Relaxed structures: Cmcm NiB(010) on Cmcm ZrSi2(010)

8 cells of NiB(010) on 5 of ZrSi2(010), with [101] along [10-2]; the film is strained by −0.3% and −1.7% in the plane and +0.9% along its normal. The learned potential PET-MAD placed the film on the substrate, for up to three pairs of terminations. DFT then relaxed up to 6 Å on each side of the interface, with the rest of the substrate held and the rest of the film rigid, and the same atoms of each slab alone.

The interface (48 B, 48 Ni, 40 Si and 20 Zr atoms), relaxed in r2SCAN+rVV10:
156
Lattice="-7.3272 3.682 0 -3.6636 -7.3641 0 0 0 38.4" pbc="T T F"
Si -6.416 -5.528 7.194
Si -2.752 -5.528 7.194
Si -8.241 -3.681 7.195
Si -4.578 -3.681 7.195
Si -6.416 -1.846 7.194
Si -2.752 -1.846 7.194
Si -8.241 0.001 7.195
Si -4.578 0.001 7.195
Si -0.914 0.001 7.195
Si -6.416 1.836 7.194
Zr -4.581 -5.526 9.368
Zr -8.245 -1.844 9.368
Zr -4.581 -1.844 9.368
Zr -0.917 -1.844 9.368
Zr -4.581 1.838 9.368
Si -10.076 -3.684 10.11
Si -6.413 -3.684 10.11
Si -2.749 -3.684 10.11
Si -6.413 -0.002 10.11
Si -2.749 -0.002 10.11
Si -8.243 -3.682 11.668
Si -4.58 -3.682 11.668
Si -8.243 0 11.668
Si -4.58 0 11.668
Si -0.916 0 11.668
Zr -6.411 -5.523 12.463
Zr -2.748 -5.523 12.463
Zr -6.411 -1.841 12.463
Zr -2.748 -1.841 12.463
Zr -6.411 1.841 12.463
Si -4.58 -5.523 14.602
Si -10.075 -3.682 14.6
Si -6.411 -3.682 14.6
Si -2.748 -3.682 14.6
Si -8.243 -1.841 14.602
Si -4.58 -1.841 14.602
Si -0.916 -1.841 14.602
Si -6.411 0 14.6
Si -2.748 0 14.6
Si -4.58 1.841 14.602
Zr -8.226 -3.709 16.715
Zr -4.579 -3.682 16.749
Zr -8.258 0.027 16.716
Zr -4.599 -0.012 16.729
Zr -0.895 0.012 16.729
Si -6.39 -5.552 17.535
Si -2.767 -1.812 17.534
Si -6.41 1.841 17.52
Si -9.937 -1.833 17.683
Si -6.547 -1.849 17.684
Si -4.525 -5.54 19.065
Si -4.629 -1.825 19.065
Si -0.935 -1.83 19.058
Si -4.557 1.83 19.059
Zr -10.005 -3.674 19.712
Zr -6.477 -0.007 19.712
Zr -6.358 -3.733 19.756
Zr -2.793 -3.632 19.756
Zr -2.748 0 19.845
Si -8.239 -1.842 20.125
Ni -4.334 -5.288 21.628
Ni -4.807 -2.076 21.628
Ni -2.189 -1.609 21.927
Ni -3.285 1.608 21.931
Ni -7.826 -3.241 21.976
Ni -8.643 -0.441 21.975
Ni -5.797 0.499 22.056
Ni -7.001 3.181 22.058
B -5.872 -4.045 22.294
B -3.268 -3.32 22.294
B -9.694 -2.326 22.308
B -6.773 -1.356 22.308
B -3.895 -0.362 22.379
B -1.578 0.36 22.379
B -7.697 1.332 22.482
B -5.103 2.348 22.485
B -5.512 -5.506 23.404
B -2.806 -4.656 23.359
B -6.333 -2.708 23.358
B -3.625 -1.859 23.403
B -9.222 -3.645 23.486
B -0.983 -0.967 23.516
B -7.243 -0.037 23.484
B -4.491 0.965 23.517
Ni -4.569 -3.682 23.949
Ni -3.722 -6.414 24.031
Ni -8.233 -1.841 24.012
Ni -5.416 -0.951 24.03
Ni -7.315 -4.55 24.058
Ni -1.823 -2.814 24.057
Ni -2.737 0 24.084
Ni -6.401 1.84 24.097
Ni -5.488 -5.496 25.536
Ni -2.762 -4.612 25.521
Ni -9.161 -3.659 25.542
Ni -6.376 -2.752 25.521
Ni -3.65 -1.869 25.536
Ni -7.304 -0.024 25.541
Ni -0.917 -0.936 25.561
Ni -4.557 0.936 25.562
B -3.667 -6.443 26.116
B -7.313 -4.587 26.12
B -4.569 -3.683 26.113
B -1.826 -2.778 26.119
B -8.233 -1.841 26.102
B -5.472 -0.922 26.115
B -2.738 -0.001 26.143
B -6.401 1.84 26.134
B -4.111 -5.063 27.133
B -7.774 -3.222 27.133
B -5.027 -2.302 27.133
B -2.279 -1.381 27.133
B -8.69 -0.461 27.133
B -5.942 0.46 27.133
B -3.195 1.38 27.133
B -6.858 3.221 27.133
Ni -5.944 -4.143 27.696
Ni -3.197 -3.223 27.696
Ni -9.608 -2.302 27.696
Ni -6.86 -1.381 27.696
Ni -4.113 -0.461 27.696
Ni -1.365 0.46 27.696
Ni -7.776 1.38 27.696
Ni -5.029 2.301 27.696
Ni -4.112 -5.063 29.193
Ni -7.776 -3.222 29.193
Ni -5.028 -2.301 29.193
Ni -2.281 -1.381 29.193
Ni -8.692 -0.46 29.193
Ni -5.944 0.46 29.193
Ni -3.196 1.381 29.193
Ni -6.86 3.222 29.193
B -5.943 -4.142 29.802
B -3.195 -3.221 29.802
B -9.606 -2.301 29.802
B -6.859 -1.38 29.802
B -4.111 -0.46 29.802
B -1.363 0.461 29.802
B -7.775 1.381 29.802
B -5.027 2.302 29.802
B -5.485 -5.523 30.848
B -2.737 -4.602 30.848
B -9.148 -3.682 30.848
B -6.401 -2.761 30.848
B -3.653 -1.841 30.848
B -0.905 -0.92 30.848
B -7.316 0 30.848
B -4.569 0.921 30.848
Ni -3.652 -6.442 31.264
Ni -7.316 -4.601 31.264
Ni -4.568 -3.68 31.264
Ni -1.82 -2.76 31.264
Ni -8.231 -1.839 31.264
Ni -5.484 -0.919 31.264
Ni -2.736 0.002 31.264
Ni -6.4 1.843 31.264

The strained slab of Cmcm NiB(010) alone (48 B and 48 Ni atoms), relaxed in r2SCAN+rVV10:
96
Lattice="-7.3272 3.682 0 -3.6636 -7.3641 0 0 0 22.4" pbc="T T F"
Ni -4.109 -5.063 6.563
Ni -7.772 -3.222 6.563
Ni -5.025 -2.302 6.563
Ni -2.277 -1.381 6.563
Ni -8.688 -0.461 6.563
Ni -5.941 0.46 6.563
Ni -3.193 1.38 6.563
Ni -6.856 3.221 6.563
B -5.94 -4.143 6.955
B -3.192 -3.222 6.955
B -9.604 -2.302 6.955
B -6.856 -1.381 6.955
B -4.108 -0.46 6.955
B -1.361 0.46 6.955
B -7.772 1.38 6.955
B -5.024 2.301 6.955
B -5.482 -5.523 8.013
B -2.735 -4.603 8.013
B -9.146 -3.682 8.013
B -6.398 -2.762 8.013
B -3.651 -1.841 8.013
B -0.903 -0.921 8.013
B -7.314 0 8.013
B -4.566 0.92 8.013
Ni -3.65 -6.444 8.629
Ni -7.314 -4.603 8.629
Ni -4.566 -3.682 8.629
Ni -1.818 -2.762 8.629
Ni -8.229 -1.841 8.629
Ni -5.482 -0.921 8.629
Ni -2.734 0 8.629
Ni -6.398 1.841 8.629
Ni -5.482 -5.523 10.117
Ni -2.734 -4.603 10.117
Ni -9.145 -3.682 10.117
Ni -6.397 -2.762 10.117
Ni -3.65 -1.841 10.117
Ni -0.902 -0.921 10.117
Ni -7.313 0 10.117
Ni -4.566 0.92 10.117
B -3.65 -6.444 10.695
B -7.314 -4.603 10.695
B -4.566 -3.682 10.695
B -1.819 -2.762 10.695
B -8.23 -1.841 10.695
B -5.482 -0.921 10.695
B -2.734 0 10.695
B -6.398 1.841 10.695
B -4.107 -5.063 11.707
B -7.771 -3.222 11.707
B -5.023 -2.301 11.707
B -2.276 -1.381 11.707
B -8.687 -0.46 11.707
B -5.939 0.46 11.707
B -3.192 1.381 11.707
B -6.855 3.222 11.707
Ni -5.941 -4.143 12.271
Ni -3.193 -3.222 12.271
Ni -9.605 -2.302 12.271
Ni -6.857 -1.381 12.271
Ni -4.109 -0.461 12.271
Ni -1.362 0.46 12.271
Ni -7.773 1.38 12.271
Ni -5.025 2.301 12.271
Ni -4.109 -5.062 13.767
Ni -7.773 -3.222 13.767
Ni -5.025 -2.301 13.767
Ni -2.277 -1.38 13.767
Ni -8.689 -0.46 13.767
Ni -5.941 0.461 13.767
Ni -3.193 1.381 13.767
Ni -6.857 3.222 13.767
B -5.94 -4.142 14.377
B -3.192 -3.221 14.377
B -9.603 -2.301 14.377
B -6.856 -1.38 14.377
B -4.108 -0.46 14.377
B -1.36 0.461 14.377
B -7.771 1.381 14.377
B -5.024 2.302 14.377
B -5.481 -5.522 15.423
B -2.734 -4.602 15.423
B -9.145 -3.682 15.423
B -6.397 -2.761 15.423
B -3.65 -1.841 15.423
B -0.902 -0.92 15.423
B -7.313 0.001 15.423
B -4.566 0.921 15.423
Ni -3.649 -6.441 15.838
Ni -7.312 -4.601 15.838
Ni -4.565 -3.68 15.838
Ni -1.817 -2.76 15.838
Ni -8.228 -1.839 15.838
Ni -5.481 -0.919 15.838
Ni -2.733 0.002 15.838
Ni -6.396 1.843 15.838

The interface (48 B, 48 Ni, 40 Si and 20 Zr atoms), relaxed in r2SCAN+rVV10:
156
Lattice="-7.3272 3.682 0 -3.6636 -7.3641 0 0 0 38.4" pbc="T T F"
Si -4.582 -5.525 7.171
Si -8.246 -1.843 7.171
Si -4.582 -1.843 7.171
Si -0.919 -1.843 7.171
Si -4.582 1.839 7.171
Zr -10.078 -3.683 7.76
Zr -6.414 -3.683 7.76
Zr -2.751 -3.683 7.76
Zr -6.414 -0.001 7.76
Zr -2.751 -0.001 7.76
Si -6.412 -5.522 9.874
Si -2.748 -5.522 9.874
Si -8.245 -3.681 9.877
Si -4.581 -3.681 9.877
Si -6.412 -1.84 9.874
Si -2.748 -1.84 9.874
Si -8.245 0.001 9.877
Si -4.581 0.001 9.877
Si -0.918 0.001 9.877
Si -6.412 1.842 9.874
Zr -4.58 -5.523 12.025
Zr -8.243 -1.841 12.025
Zr -4.58 -1.841 12.025
Zr -0.916 -1.841 12.025
Zr -4.58 1.841 12.025
Si -10.075 -3.682 12.82
Si -6.411 -3.682 12.82
Si -2.748 -3.682 12.82
Si -6.411 0 12.82
Si -2.748 0 12.82
Si -8.243 -3.682 14.361
Si -4.58 -3.682 14.361
Si -8.243 0 14.361
Si -4.58 0 14.361
Si -0.916 0 14.361
Zr -6.411 -5.523 15.156
Zr -2.748 -5.523 15.156
Zr -6.411 -1.841 15.156
Zr -2.748 -1.841 15.156
Zr -6.411 1.841 15.156
Si -4.573 -5.543 17.316
Si -10.071 -3.688 17.309
Si -6.402 -3.684 17.297
Si -2.73 -3.673 17.317
Si -8.236 -1.821 17.325
Si -4.586 -1.843 17.294
Si -6.423 -0.004 17.312
Si -2.735 0.003 17.311
Si -8.237 1.839 17.322
Si -4.564 1.839 17.288
Zr -8.247 -3.654 19.38
Zr -4.535 -3.72 19.377
Zr -4.583 0 19.381
Zr -8.201 0.015 19.536
Zr -0.943 -0.013 19.492
Si -6.349 1.857 19.884
Si -2.819 -1.809 20.025
Si -10.066 -1.858 20.224
Si -6.413 -5.375 20.506
Si -6.351 -2.044 20.504
Ni -4.216 -5.971 21.975
Ni -8.551 -1.594 21.957
Ni -5.931 -0.387 22.042
Ni -3.139 0.185 21.974
Ni -7.847 -4.234 22.125
Ni -4.949 -3.334 22.127
Ni -2.296 -2.428 22.102
Ni -6.808 2.195 22.072
B -9.65 -3.309 22.547
B -6.038 -5.184 22.617
B -3.134 -4.265 22.567
B -6.741 -2.372 22.616
B -4.126 -1.5 22.61
B -1.284 -0.542 22.567
B -7.81 0.338 22.57
B -4.963 1.296 22.613
B -6.392 -3.779 23.635
B -3.625 -2.882 23.638
B -10.048 -1.948 23.564
B -7.281 -1.012 23.61
B -4.535 -0.099 23.6
B -1.828 0.812 23.602
B -8.213 1.739 23.6
B -5.491 2.673 23.633
Ni -4.555 -4.729 24.205
Ni -8.221 -2.837 24.203
Ni -5.447 -1.937 24.221
Ni -2.711 -1.012 24.199
Ni -9.129 -0.111 24.188
Ni -6.386 0.814 24.207
Ni -3.655 1.738 24.216
Ni -7.302 3.586 24.186
Ni -6.385 -3.783 25.71
Ni -3.626 -2.866 25.702
Ni -10.048 -1.941 25.695
Ni -7.297 -1.017 25.709
Ni -4.547 -0.1 25.703
Ni -1.804 0.814 25.707
Ni -8.213 1.739 25.7
Ni -5.477 2.664 25.702
B -4.55 -4.706 26.276
B -8.219 -2.861 26.275
B -5.462 -1.94 26.29
B -2.72 -1.024 26.281
B -9.128 -0.104 26.282
B -6.379 0.821 26.283
B -3.64 1.739 26.29
B -7.302 3.584 26.282
B -4.093 -6.084 27.297
B -7.756 -4.243 27.297
B -5.009 -3.322 27.297
B -2.261 -2.402 27.297
B -8.672 -1.481 27.297
B -5.924 -0.561 27.297
B -3.177 0.359 27.297
B -6.84 2.2 27.297
Ni -5.926 -5.164 27.86
Ni -3.179 -4.243 27.86
Ni -9.59 -3.323 27.86
Ni -6.842 -2.402 27.86
Ni -4.095 -1.482 27.86
Ni -1.347 -0.561 27.86
Ni -7.758 0.359 27.86
Ni -5.011 1.28 27.86
Ni -4.094 -6.084 29.357
Ni -7.758 -4.242 29.357
Ni -5.01 -3.322 29.357
Ni -2.263 -2.401 29.357
Ni -8.674 -1.481 29.357
Ni -5.926 -0.56 29.357
Ni -3.179 0.36 29.357
Ni -6.842 2.201 29.357
B -5.925 -5.163 29.966
B -3.177 -4.242 29.966
B -9.588 -3.322 29.966
B -6.841 -2.401 29.966
B -4.093 -1.481 29.966
B -1.345 -0.56 29.966
B -7.757 0.36 29.966
B -5.009 1.281 29.966
B -6.383 -3.782 31.012
B -3.635 -2.861 31.012
B -10.046 -1.941 31.012
B -7.298 -1.02 31.012
B -4.551 -0.1 31.012
B -1.803 0.82 31.012
B -8.214 1.741 31.012
B -5.467 2.662 31.012
Ni -4.55 -4.701 31.427
Ni -8.213 -2.86 31.427
Ni -5.466 -1.94 31.427
Ni -2.718 -1.019 31.427
Ni -9.129 -0.099 31.427
Ni -6.382 0.822 31.427
Ni -3.634 1.742 31.427
Ni -7.298 3.583 31.427

The interface (48 B, 48 Ni, 40 Si and 20 Zr atoms), relaxed in r2SCAN+rVV10:
156
Lattice="-7.3272 3.682 0 -3.6636 -7.3641 0 0 0 38.4" pbc="T T F"
Zr -8.247 -3.683 7.333
Zr -4.583 -3.683 7.333
Zr -8.247 -0.001 7.333
Zr -4.583 -0.001 7.333
Zr -0.92 -0.001 7.333
Si -6.413 -5.526 7.671
Si -2.75 -5.526 7.671
Si -6.413 -1.844 7.671
Si -2.75 -1.844 7.671
Si -6.413 1.838 7.671
Si -4.581 -5.524 9.358
Si -8.244 -1.842 9.358
Si -4.581 -1.842 9.358
Si -0.917 -1.842 9.358
Si -4.581 1.84 9.358
Zr -10.076 -3.684 10.266
Zr -6.413 -3.684 10.266
Zr -2.749 -3.684 10.266
Zr -6.413 -0.002 10.266
Zr -2.749 -0.002 10.266
Si -6.411 -5.523 12.377
Si -2.748 -5.523 12.377
Si -8.243 -3.682 12.379
Si -4.58 -3.682 12.379
Si -6.411 -1.841 12.377
Si -2.748 -1.841 12.377
Si -8.243 0 12.379
Si -4.58 0 12.379
Si -0.916 0 12.379
Si -6.411 1.841 12.377
Zr -4.58 -5.523 14.516
Zr -8.243 -1.841 14.516
Zr -4.58 -1.841 14.516
Zr -0.916 -1.841 14.516
Zr -4.58 1.841 14.516
Si -10.075 -3.682 15.311
Si -6.411 -3.682 15.311
Si -2.748 -3.682 15.311
Si -6.411 0 15.311
Si -2.748 0 15.311
Si -8.25 -3.699 16.835
Si -4.571 -3.691 16.837
Si -8.246 0.018 16.838
Si -4.573 0.02 16.84
Si -0.914 -0.002 16.85
Zr -6.404 -5.512 17.64
Zr -6.411 -1.842 17.59
Zr -10.054 -1.845 17.663
Zr -2.766 -1.832 17.668
Zr -6.406 1.837 17.673
Si -4.591 -5.623 19.672
Si -10.144 -3.633 19.749
Si -6.175 -3.608 19.674
Si -8.17 -2.084 19.71
Si -0.905 -1.71 19.702
Si -4.656 -1.594 19.736
Si -6.647 -0.08 19.675
Si -2.688 0.001 19.693
Si -2.69 -3.668 20.04
Si -4.553 1.823 20.09
Ni -7.303 -3.625 21.645
Ni -4.766 -2.867 21.624
Ni -8.099 -0.896 21.639
Ni -5.575 -0.137 21.668
Ni -3.862 -5.66 21.805
Ni -1.689 -1.831 21.813
Ni -2.663 0.803 21.814
Ni -6.574 2.781 21.804
B -2.773 -3.732 22.14
B -4.603 1.801 22.194
B -9.211 -2.785 22.255
B -3.679 -0.998 22.266
B -5.564 -4.668 22.409
B -6.434 -1.886 22.4
B -7.304 0.892 22.425
B -0.954 -0.055 22.507
B -8.72 -4.175 23.232
B -3.235 -2.375 23.209
B -9.647 -1.406 23.2
B -4.16 0.402 23.241
B -6 -3.275 23.349
B -5.1 -6.024 23.437
B -6.872 -0.502 23.362
B -7.784 2.244 23.445
Ni -6.951 -5.116 23.886
Ni -4.121 -4.166 23.869
Ni -10.526 -3.243 23.942
Ni -7.853 -2.345 23.882
Ni -5.026 -1.432 23.889
Ni -2.357 -0.534 23.947
Ni -8.756 0.385 23.875
Ni -5.922 1.348 23.893
Ni -5.068 -6.024 25.438
Ni -8.721 -4.18 25.415
Ni -5.987 -3.267 25.407
Ni -3.235 -2.364 25.413
Ni -9.643 -1.415 25.412
Ni -6.89 -0.511 25.411
Ni -4.155 0.409 25.417
Ni -7.809 2.248 25.44
B -6.905 -5.11 25.991
B -4.146 -4.185 25.984
B -10.551 -3.262 26.003
B -7.815 -2.345 25.987
B -5.063 -1.431 25.989
B -2.328 -0.514 26.005
B -8.732 0.408 25.985
B -5.971 1.336 25.992
B -3.691 -5.57 27.011
B -7.354 -3.729 27.011
B -4.606 -2.808 27.011
B -1.859 -1.888 27.011
B -8.27 -0.967 27.011
B -5.522 -0.047 27.011
B -2.775 0.874 27.011
B -6.438 2.715 27.011
Ni -5.524 -4.65 27.574
Ni -2.777 -3.729 27.574
Ni -9.188 -2.808 27.574
Ni -6.44 -1.888 27.574
Ni -3.693 -0.967 27.574
Ni -0.945 -0.047 27.574
Ni -7.356 0.873 27.574
Ni -4.608 1.794 27.574
Ni -3.692 -5.569 29.071
Ni -7.356 -3.728 29.071
Ni -4.608 -2.808 29.071
Ni -1.861 -1.887 29.071
Ni -8.272 -0.967 29.071
Ni -5.524 -0.046 29.071
Ni -2.776 0.874 29.071
Ni -6.44 2.715 29.071
B -5.523 -4.648 29.68
B -2.775 -3.728 29.68
B -9.186 -2.808 29.68
B -6.439 -1.887 29.68
B -3.691 -0.966 29.68
B -0.943 -0.046 29.68
B -7.354 0.875 29.68
B -4.607 1.795 29.68
B -5.064 -6.029 30.726
B -8.728 -4.188 30.726
B -5.98 -3.268 30.726
B -3.233 -2.347 30.726
B -9.644 -1.427 30.726
B -6.896 -0.506 30.726
B -4.149 0.414 30.726
B -7.812 2.255 30.726
Ni -6.895 -5.107 31.142
Ni -4.148 -4.187 31.142
Ni -10.559 -3.266 31.142
Ni -7.811 -2.346 31.142
Ni -5.064 -1.425 31.142
Ni -2.316 -0.505 31.142
Ni -8.727 0.416 31.142
Ni -5.979 1.336 31.142
